Relaxed point defects in ScHf4N4 (I4/m)

Each is one defect in a periodic cell, named by the atoms that it adds and removes. Nearby atoms may have rearranged, and its site needn't be the most stable one. Unless it was free, the lattice is the bulk crystal's, which may come from another functional.

Ru in place of one Sc atom (Hf32N32RuSc7), relaxed in r2SCAN:
72
Lattice="-7.1838 7.1838 0 7.1838 0 8.9952 14.3677 14.3677 17.9904" pbc="T T T"
N -1.424 4.28 2.245
Hf -4.992 7.965 2.246
Hf 1.364 2.8 4.508
N 0.718 5.011 4.482
N -2.172 6.472 4.482
Hf -2.795 8.546 4.49
Sc 3.595 3.594 6.742
N 4.337 1.404 6.755
Hf 0.782 4.997 6.752
N 2.854 5.784 6.755
Hf 2.192 7.965 6.751
Hf -0.776 9.374 6.752
N -1.424 11.464 6.753
N 6.446 2.172 8.997
Hf 5.806 4.41 8.996
Hf 2.772 5.857 8.996
N 4.999 6.47 8.997
Ru 0.005 7.187 8.996
N 2.177 7.928 8.997
Hf 4.412 8.567 8.997
Hf 1.333 9.954 8.996
N 0.719 12.181 8.997
N 8.589 2.852 11.238
Hf 7.973 4.949 11.229
Hf 4.951 6.4 11.229
N 4.281 8.613 11.24
Hf 6.401 9.422 11.229
N 5.786 11.519 11.238
N 2.909 12.942 11.24
Hf 2.24 15.156 11.229
Sc 3.595 10.778 11.251
Sc 7.187 7.186 13.424
Hf 9.986 5.825 13.485
N 9.362 7.9 13.477
N 6.473 9.361 13.477
Hf 8.548 9.984 13.485
Hf 5.826 11.571 13.503
N 7.901 12.195 13.511
N 5.012 13.655 13.511
Hf 4.389 15.73 13.503
Sc 7.187 14.37 13.564
N 11.465 8.613 15.748
Sc 10.779 10.778 15.737
N 10.093 12.942 15.748
Hf 12.135 6.4 15.759
N 8.589 10.036 15.75
Hf 7.973 12.133 15.759
Hf 9.424 15.156 15.759
Hf 6.401 16.606 15.759
N 5.786 18.703 15.75
N 13.656 9.374 17.992
Hf 13.042 11.6 17.992
Hf 9.963 12.988 17.992
N 12.201 13.628 17.992
Sc 7.187 14.37 17.992
N 9.375 15.085 17.992
Hf 11.602 15.7 17.992
Hf 8.569 17.145 17.992
N 7.93 19.381 17.992
N 15.799 10.092 20.235
Hf 15.15 12.181 20.237
Hf 12.183 13.591 20.236
N 11.52 15.771 20.233
Hf 13.592 16.558 20.237
Sc 10.779 17.961 20.246
N 10.037 20.152 20.233
Hf 17.17 13.009 22.498
N 16.546 15.084 22.506
N 13.657 16.545 22.506
Hf 13.01 18.755 22.48
Hf 19.366 13.591 24.743
N 15.799 17.276 24.743

Ru in place of one Hf atom (Hf31N32RuSc8), relaxed in r2SCAN:
72
Lattice="-7.1838 7.1838 0 7.1838 0 8.9952 14.3677 14.3677 17.9904" pbc="T T T"
N -1.406 4.299 2.233
Hf -4.961 7.98 2.236
Hf 1.368 2.798 4.525
N 0.719 4.997 4.481
N -2.176 6.464 4.497
Hf -2.808 8.54 4.5
Hf 0.793 4.96 6.749
N 4.319 1.416 6.755
Sc 3.593 3.596 6.757
N 2.87 5.783 6.759
Hf 2.223 7.98 6.759
Hf -0.794 9.402 6.775
N -1.406 11.483 6.762
N 6.411 2.187 8.995
Hf 5.838 4.349 8.995
Hf 2.819 5.795 8.995
N 5.019 6.489 8.995
Sc 0.013 7.235 8.995
N 2.192 7.921 8.995
Hf 4.345 8.59 8.995
Ru 1.52 10.126 8.995
N 0.725 12.218 8.995
N 8.603 2.875 11.238
Hf 7.974 4.931 11.225
Hf 4.957 6.392 11.233
N 4.282 8.617 11.234
Hf 6.38 9.414 11.244
Sc 3.568 10.768 11.189
N 5.767 11.496 11.248
N 2.866 12.929 11.234
Hf 2.237 15.154 11.248
Hf 9.982 5.815 13.499
Sc 7.177 7.178 13.478
N 9.351 7.905 13.507
N 6.478 9.352 13.502
Hf 8.552 9.982 13.466
Hf 5.816 11.552 13.502
N 7.903 12.181 13.51
N 5.007 13.648 13.494
Sc 7.177 14.362 13.507
Hf 4.376 15.724 13.49
N 8.603 10.058 15.748
Hf 9.421 15.154 15.738
Hf 6.38 16.598 15.741
N 5.767 18.68 15.738
Hf 12.141 6.392 15.753
N 11.466 8.617 15.752
Sc 10.751 10.768 15.797
Hf 7.974 12.115 15.761
N 10.05 12.929 15.751
Sc 14.356 7.217 17.99
N 13.67 9.354 17.99
Hf 13.014 11.561 17.99
Hf 9.994 12.954 17.99
N 12.21 13.657 17.99
N 9.335 15.047 17.99
Hf 11.515 15.694 17.99
Hf 8.565 17.179 17.99
N 7.912 19.405 17.99
N 15.774 10.055 20.239
Hf 15.161 12.144 20.237
Hf 12.138 13.564 20.238
N 11.503 15.784 20.231
Hf 13.574 16.586 20.21
Sc 10.777 17.964 20.229
N 10.054 20.15 20.227
Hf 17.166 12.999 22.482
N 16.535 15.089 22.474
N 13.662 16.536 22.479
Hf 13 18.736 22.479
Hf 19.322 13.564 24.738
N 15.774 17.239 24.737

Ru in place of one N atom (Hf32N31RuSc8), relaxed in r2SCAN:
72
Lattice="-7.1838 7.1838 0 7.1838 0 8.9952 14.3677 14.3677 17.9904" pbc="T T T"
N -1.463 4.278 2.307
Hf -4.945 7.959 2.252
Hf 1.369 2.777 4.52
N -2.166 6.471 4.489
Sc 0 7.183 4.509
Hf -2.807 8.545 4.486
N 0.725 4.997 4.573
N 4.306 1.406 6.729
Sc 3.587 3.576 6.709
N 2.884 5.765 6.746
Hf 2.239 7.959 6.743
Hf -0.789 9.402 6.737
N -1.463 11.462 6.688
Hf 0.79 4.946 6.761
N 6.459 2.107 8.995
Hf 5.575 4.247 8.995
Hf 2.793 5.82 8.995
N 4.951 6.487 8.995
N 2.162 7.875 8.995
Hf 4.347 8.566 8.995
Hf 1.355 9.907 8.995
Ru 0.634 12.356 8.995
Hf 4.992 6.371 11.221
N 4.312 8.6 11.246
Hf 6.393 9.422 11.244
Sc 3.584 10.786 11.238
N 5.766 11.502 11.238
Hf 2.227 15.147 11.241
N 8.606 2.844 11.281
N 2.902 12.959 11.282
Hf 7.998 4.936 11.411
N 7.909 12.181 13.417
Hf 10.014 5.823 13.516
N 9.367 7.887 13.5
N 6.466 9.343 13.481
Hf 8.553 9.961 13.47
Hf 5.817 11.555 13.475
N 5.018 13.654 13.501
Hf 4.377 15.729 13.504
Hf 7.998 12.12 15.575
N 11.495 8.6 15.74
N 8.606 10.028 15.705
Sc 10.768 10.786 15.748
N 10.086 12.959 15.703
Hf 9.411 15.147 15.745
Hf 6.393 16.606 15.742
N 5.766 18.686 15.748
Hf 12.176 6.371 15.765
Sc 14.316 7.408 17.99
N 13.612 9.444 17.99
Hf 13 11.574 17.99
Hf 10.13 13.052 17.99
N 12.249 13.683 17.99
N 9.412 15.149 17.99
Hf 11.577 15.737 17.99
Hf 8.576 17.21 17.99
N 7.904 19.392 17.99
Sc 7.187 21.535 17.99
N 15.791 10.065 20.229
Hf 15.157 12.13 20.224
Hf 13.578 16.586 20.248
N 10.068 20.132 20.24
Hf 12.161 13.584 20.254
N 11.49 15.774 20.256
Sc 10.771 17.944 20.276
Hf 17.198 13.007 22.465
Sc 14.368 14.367 22.477
N 16.55 15.071 22.481
N 13.649 16.527 22.5
Hf 13.001 18.739 22.506
Hf 19.345 13.584 24.722
N 15.791 17.249 24.747
